Relaxed structures: F-43m BAs(110) on Fd-3m Si(110)

4 cells of BAs(110) on 3 of Si(110), with [1-10] along [1-1-2]; the film is strained by −1.6% and −1.6% in the plane and +0.6% along its normal. The learned potential PET-MAD placed the film on the substrate, for up to three pairs of terminations. DFT then relaxed up to 6 Å on each side of the interface, with the rest of the substrate held and the rest of the film rigid, and the same atoms of each slab alone.

The interface (56 As, 56 B, 6 H and 72 Si atoms), relaxed in r2SCAN+rVV10:
190
Lattice="3.8403 5.431 0 -7.6806 5.431 0 0 0 60.48" pbc="T T F"
H 0.008 2.223 7.018
H -5.749 4.58 7.018
H -1.909 4.58 7.018
H 1.932 4.58 7.018
H -3.832 7.654 7.018
H 0.008 7.654 7.018
Si 0.008 1.355 8.235
Si -5.753 5.451 8.234
Si -1.913 5.451 8.234
Si 1.927 5.451 8.234
Si -3.832 6.786 8.235
Si 0.008 6.786 8.235
Si -3.835 2.723 10.134
Si 0.006 2.723 10.134
Si -5.754 4.077 10.133
Si -1.914 4.077 10.133
Si 1.927 4.077 10.133
Si -3.835 8.154 10.134
Si 0.004 1.359 12.047
Si -5.758 5.435 12.048
Si -1.918 5.435 12.048
Si 1.922 5.435 12.048
Si -3.836 6.79 12.047
Si 0.004 6.79 12.047
Si -3.84 2.716 13.961
Si 0 2.716 13.961
Si -5.76 4.073 13.961
Si -1.92 4.073 13.961
Si 1.92 4.073 13.961
Si -3.84 8.146 13.961
Si 0 1.358 15.881
Si -5.76 5.431 15.881
Si -1.92 5.431 15.881
Si 1.92 5.431 15.881
Si -3.84 6.789 15.881
Si 0 6.789 15.881
Si -3.84 2.716 17.802
Si 0 2.716 17.802
Si -5.76 4.073 17.802
Si -1.92 4.073 17.802
Si 1.92 4.073 17.802
Si -3.84 8.146 17.802
Si 0 1.358 19.722
Si -5.76 5.431 19.722
Si -1.92 5.431 19.722
Si 1.92 5.431 19.722
Si -3.84 6.789 19.722
Si 0 6.789 19.722
Si -3.84 2.716 21.642
Si 0 2.716 21.642
Si -5.76 4.073 21.642
Si -1.92 4.073 21.642
Si 1.92 4.073 21.642
Si -3.84 8.146 21.642
Si 0 1.358 23.562
Si -5.76 5.431 23.562
Si -1.92 5.431 23.562
Si 1.92 5.431 23.562
Si -3.84 6.789 23.562
Si 0 6.789 23.562
Si -1.927 3.995 25.405
Si -3.793 8.288 25.412
Si -0.039 2.615 25.545
Si 1.868 4.022 25.507
Si -5.691 4.179 25.529
Si -0.006 8.11 25.486
Si -2.002 5.478 27.177
Si 0.066 6.571 27.29
Si -5.628 5.726 27.367
Si -3.676 7.07 27.355
Si -0.12 1.239 27.516
Si 1.918 5.132 27.583
Si -2.403 4.143 29.008
Si -0.326 7.87 29.157
Si -0.603 2.625 29.338
Si -5.437 4.59 29.324
Si -2.691 7.972 29.357
Si 1.245 4.048 29.696
B -5.581 5.424 31.131
As -5.425 7.512 31.126
B -1.432 2.531 31.219
As -1.592 4.602 31.23
B 0.396 5.195 31.167
As 0.499 7.228 31.232
B -3.498 8.144 31.196
As -3.723 10.195 31.16
As -4.516 4.684 32.787
As -2.54 7.388 32.831
B -0.603 8.041 32.822
As -0.573 1.923 32.94
B 1.34 2.618 32.912
B -2.588 5.352 32.856
As 1.274 4.644 32.953
B 3.189 5.341 32.955
B -1.58 2.635 34.579
As -1.617 4.671 34.57
B -5.417 5.319 34.552
B 0.304 5.351 34.592
As -5.395 7.36 34.582
As 0.329 7.395 34.566
B -3.474 8.043 34.564
As -3.505 10.08 34.59
As -0.631 1.948 36.269
B 1.297 2.62 36.27
As -4.471 4.664 36.269
As 1.289 4.664 36.269
B -2.543 5.336 36.27
B 3.218 5.336 36.27
As -2.551 7.379 36.269
B -0.623 8.051 36.27
B -1.583 2.62 37.971
As -1.591 4.664 37.97
B -5.423 5.336 37.971
B 0.337 5.336 37.971
As -5.431 7.379 37.97
As 0.329 7.379 37.97
B -3.503 8.051 37.971
As -3.511 10.095 37.97
As -0.631 1.948 39.67
B 1.297 2.62 39.671
As -4.471 4.664 39.67
As 1.289 4.664 39.67
B -2.543 5.336 39.671
B 3.218 5.336 39.671
As -2.551 7.379 39.67
B -0.623 8.051 39.671
B -1.583 2.62 41.372
As -1.591 4.664 41.371
B -5.423 5.336 41.372
B 0.337 5.336 41.372
As -5.431 7.379 41.371
As 0.329 7.379 41.371
B -3.503 8.051 41.372
As -3.511 10.095 41.371
As -0.631 1.948 43.072
B 1.297 2.62 43.072
As -4.471 4.664 43.072
As 1.289 4.664 43.072
B -2.543 5.336 43.072
B 3.218 5.336 43.072
As -2.551 7.379 43.072
B -0.623 8.051 43.072
B -1.583 2.62 44.773
As -1.591 4.664 44.772
B -5.423 5.336 44.773
B 0.337 5.336 44.773
As -5.431 7.379 44.772
As 0.329 7.379 44.772
B -3.503 8.051 44.773
As -3.511 10.095 44.772
As -0.631 1.948 46.473
B 1.297 2.62 46.473
As -4.471 4.664 46.473
As 1.289 4.664 46.473
B -2.543 5.336 46.473
B 3.218 5.336 46.473
As -2.551 7.379 46.473
B -0.623 8.051 46.473
B -1.583 2.62 48.174
As -1.591 4.664 48.173
B -5.423 5.336 48.174
B 0.337 5.336 48.174
As -5.431 7.379 48.173
As 0.329 7.379 48.173
B -3.503 8.051 48.174
As -3.511 10.095 48.173
As -0.632 1.955 49.874
B 1.297 2.626 49.854
As -4.473 4.67 49.874
As 1.288 4.67 49.874
B -2.543 5.341 49.854
B 3.217 5.341 49.854
As -2.552 7.386 49.874
B -0.623 8.057 49.854
B -1.583 2.625 51.59
As -1.579 4.66 51.566
B -5.424 5.341 51.59
B 0.337 5.341 51.59
As -5.419 7.376 51.566
As 0.341 7.376 51.566
B -3.504 8.056 51.59
As -3.499 10.091 51.566
B 1.062 2.787 52.907
B -2.778 5.502 52.907
B 2.982 5.502 52.907
B -0.858 8.218 52.907
As -0.713 2.008 53.455
As -4.553 4.723 53.455
As 1.207 4.723 53.455
As -2.633 7.439 53.455

The strained slab of F-43m BAs(110) alone (56 As and 56 B atoms), relaxed in r2SCAN+rVV10:
112
Lattice="3.8403 5.431 0 -7.6806 5.431 0 0 0 35.84" pbc="T T F"
As -1.526 4.503 6.673
As -5.366 7.219 6.673
As 0.395 7.219 6.673
As -3.446 9.934 6.673
B -1.667 2.567 7.228
B -5.507 5.282 7.228
B 0.253 5.282 7.228
B -3.587 7.998 7.228
As -0.463 1.715 8.572
B 1.456 2.396 8.554
As -4.303 4.431 8.571
As 1.458 4.431 8.572
B -2.385 5.111 8.554
B 3.376 5.111 8.554
As -2.383 7.146 8.572
B -0.464 7.827 8.554
B -1.428 2.398 10.286
As -1.434 4.439 10.259
B -5.268 5.113 10.285
B 0.493 5.113 10.285
As -5.274 7.154 10.259
As 0.486 7.154 10.259
B -3.348 7.829 10.286
As -3.354 9.869 10.259
As -0.469 1.72 11.968
B 1.459 2.392 11.968
As -4.309 4.435 11.968
As 1.451 4.435 11.968
B -2.381 5.107 11.968
B 3.379 5.107 11.968
As -2.389 7.151 11.968
B -0.461 7.823 11.968
B -1.421 2.392 13.669
As -1.429 4.435 13.668
B -5.261 5.107 13.669
B 0.499 5.107 13.669
As -5.269 7.151 13.668
As 0.491 7.151 13.668
B -3.341 7.823 13.669
As -3.349 9.866 13.668
As -0.469 1.72 15.369
B 1.459 2.392 15.37
As -4.309 4.435 15.369
As 1.451 4.435 15.369
B -2.381 5.107 15.37
B 3.379 5.107 15.37
As -2.389 7.151 15.369
B -0.461 7.823 15.37
B -1.421 2.392 17.07
As -1.429 4.435 17.069
B -5.261 5.107 17.07
B 0.499 5.107 17.07
As -5.269 7.151 17.069
As 0.491 7.151 17.069
B -3.341 7.823 17.07
As -3.349 9.866 17.069
As -0.469 1.72 18.77
B 1.459 2.392 18.771
As -4.309 4.435 18.77
As 1.451 4.435 18.77
B -2.381 5.107 18.771
B 3.379 5.107 18.771
As -2.389 7.151 18.77
B -0.461 7.823 18.771
B -1.421 2.392 20.471
As -1.429 4.435 20.47
B -5.261 5.107 20.471
B 0.499 5.107 20.471
As -5.269 7.151 20.47
As 0.491 7.151 20.47
B -3.341 7.823 20.471
As -3.349 9.866 20.47
As -0.469 1.72 22.171
B 1.459 2.392 22.172
As -4.309 4.435 22.171
As 1.451 4.435 22.171
B -2.381 5.107 22.172
B 3.379 5.107 22.172
As -2.389 7.151 22.171
B -0.461 7.823 22.172
B -1.421 2.392 23.872
As -1.429 4.435 23.871
B -5.261 5.107 23.872
B 0.499 5.107 23.872
As -5.269 7.151 23.871
As 0.491 7.151 23.871
B -3.341 7.823 23.872
As -3.349 9.866 23.871
As -0.47 1.727 25.573
B 1.459 2.397 25.552
As -4.311 4.442 25.573
As 1.45 4.442 25.573
B -2.382 5.113 25.552
B 3.379 5.113 25.552
As -2.391 7.158 25.573
B -0.462 7.828 25.552
B -1.422 2.397 27.288
As -1.417 4.432 27.265
B -5.262 5.113 27.288
B 0.498 5.113 27.288
As -5.258 7.148 27.265
As 0.503 7.148 27.265
B -3.342 7.828 27.288
As -3.338 9.863 27.265
B 1.224 2.558 28.605
B -2.616 5.274 28.605
B 3.144 5.274 28.605
B -0.696 7.989 28.605
As -0.551 1.779 29.153
As -4.392 4.495 29.153
As 1.369 4.495 29.153
As -2.471 7.21 29.153
